Relaxed structures from a DFT study of the gas-phase ligand exchange HfF4 + SiH2Cl2 → HfHF3 + SiHCl2F

They can include metastable forms and fragments. Learned potentials proposed many of the starting structures.

The products' complex (2 Cl, 4 F, 2 H, 1 Hf and 1 Si atoms, singlet), relaxed in ωB97X-D3(BJ):
10
pbc="F F F"
Hf 1.256 -0.851 0.898
F 0.156 -2.359 0.491
F 0.06 -0.035 -1.04
F 2.086 -1.293 2.547
F 2.705 -0.434 -0.274
Cl -1.874 1.14 -2.855
Si -1.239 0.945 -0.953
H -0.82 2.231 -0.403
H 0.288 0.651 1.426
Cl -2.619 0.004 0.163

An intermediate (2 Cl, 4 F, 2 H, 1 Hf and 1 Si atoms, singlet), relaxed in ωB97X-D3(BJ):
10
pbc="F F F"
Hf 0.862 -1.141 0.107
F 0.013 -2.791 -0.285
F -0.657 -0.027 -1.251
F 1.795 -1.49 1.721
F 2.168 -0.86 -1.251
Cl -1.3 2.67 -1.329
Si -0.977 1.091 -0.034
H -2.153 1.282 0.827
H -0.748 -0.288 0.907
Cl 0.996 1.553 0.588
